Relaxed point defects in Tl3Lu3WO12 (R3)

Each is one defect in a periodic cell, named by the atoms that it adds and removes. Nearby atoms may have rearranged, and its site needn't be the most stable one. Unless it was free, the lattice is the bulk crystal's, which may come from another functional.

One O vacancy (Lu18O71Tl18W6), relaxed in r2SCAN:
113
Lattice="0 -11.1649 -3.114 -9.6691 -27.9123 -3.114 -9.6691 -11.1649 -12.4562" pbc="T T T"
O -18.407 -48.954 -17.452
O -18.246 -42.941 -16.231
Tl -17.124 -44.936 -15.706
Tl -15.836 -38.077 -15.74
Tl -15.418 -34.214 -15.718
W -14.554 -30.708 -15.475
W -9.676 -22.345 -15.464
Lu -16.857 -41.435 -15.39
O -15.765 -43.486 -15.06
O -15.267 -39.966 -15.049
O -12.484 -25.413 -15.043
O -13.899 -32.179 -14.378
O -16.15 -30.53 -14.39
O -13.591 -29.463 -14.378
O -11.274 -22.115 -14.352
O -15.574 -37.4 -13.42
O -12.896 -36.705 -13.418
O -14.845 -34.716 -13.428
O -10.051 -26.327 -13.392
O -10.864 -28.965 -13.315
O -11.667 -33.311 -13.215
O -13.539 -26.959 -13.142
O -13.426 -23.39 -13.116
O -8.622 -18.628 -13.132
Tl -15.34 -39.866 -12.581
Tl -12.261 -25.416 -12.614
Tl -10.57 -14.834 -12.583
Tl -11.02 -18.827 -12.462
W -14.415 -36.246 -12.363
Lu -7.862 -20.515 -12.378
Lu -13.696 -32.904 -12.284
Lu -12.953 -28.886 -12.251
W -9.674 -27.9 -12.331
Lu -8.883 -24.565 -12.277
Lu -12.121 -21.92 -12.321
O -12.47 -30.984 -11.919
O -10.955 -23.918 -11.949
O -13.81 -37.722 -11.269
O -13.466 -34.953 -11.304
O -9.027 -12.624 -11.255
O -11.249 -27.689 -11.216
O -8.728 -26.598 -11.242
O -10.827 -34.556 -10.321
O -10.043 -31.899 -10.303
O -8.121 -17.168 -10.279
O -8.653 -20.511 -10.243
O -11.719 -38.99 -9.993
O -13.56 -32.508 -10.014
O -13.374 -28.964 -10.009
O -8.726 -24.123 -10.023
O -6.894 -13.876 -10.024
Tl -11.006 -24.049 -9.493
Tl -7.447 -22.603 -9.502
Tl -6.194 -15.744 -9.486
Tl -12.276 -30.987 -9.446
Tl -10.507 -20.235 -9.367
Lu -12.95 -34.461 -9.159
W -9.659 -33.504 -9.219
Lu -8.874 -30.141 -9.156
Lu -8.132 -26.092 -9.153
Lu -7.182 -19.1 -9.196
Lu -11.972 -27.464 -9.141
O -6.143 -21.127 -8.879
O -5.603 -17.646 -8.855
O -12.466 -36.563 -8.84
O -10.934 -29.52 -8.809
O -10.434 -25.953 -8.798
O -7.603 -11.469 -8.835
O -11.26 -33.31 -8.159
O -8.758 -32.187 -8.157
O -9.024 -18.228 -8.159
O -6.331 -8.16 -8.154
O -10.025 -37.528 -7.174
O -8.111 -22.748 -7.179
O -5.999 -15.057 -7.187
O -3.297 -14.399 -7.176
O -5.223 -12.379 -7.166
O -8.733 -29.719 -6.9
O -8.565 -26.178 -6.897
O -6.891 -19.452 -6.929
Tl -7.452 -28.194 -6.36
Tl -10.533 -25.849 -6.36
Tl -5.714 -17.47 -6.386
Tl -11.033 -29.695 -6.348
Tl -6.183 -21.3 -6.333
Lu -7.155 -24.694 -6.052
W -4.828 -13.972 -6.114
Lu -4.058 -10.613 -6.06
Lu -8.901 -35.749 -6.022
Lu -8.162 -31.692 -6.036
O -10.457 -31.583 -5.706
O -6.088 -26.751 -5.718
O -5.595 -23.209 -5.705
O -7.636 -17.03 -5.717
O -9.026 -23.798 -5.057
O -4.21 -15.435 -5.039
O -6.435 -13.771 -5.042
O -3.883 -12.672 -5.039
O -3.496 -20.142 -4.156
O -5.236 -17.992 -4.075
O -8.121 -28.357 -4.045
O -6.119 -20.681 -4.042
O -1.176 -12.264 -4.031
O -6.898 -25.044 -3.793
O -2.037 -16.729 -3.792
O -3.9 -10.2 -3.825
O -3.753 -6.627 -3.802
Tl -2.635 -8.663 -3.264
Lu -3.998 -16.245 -2.944
Lu -3.289 -12.155 -2.939
Lu -2.319 -5.202 -2.884
O -1.283 -7.21 -2.695
O -7.688 -22.634 -2.604
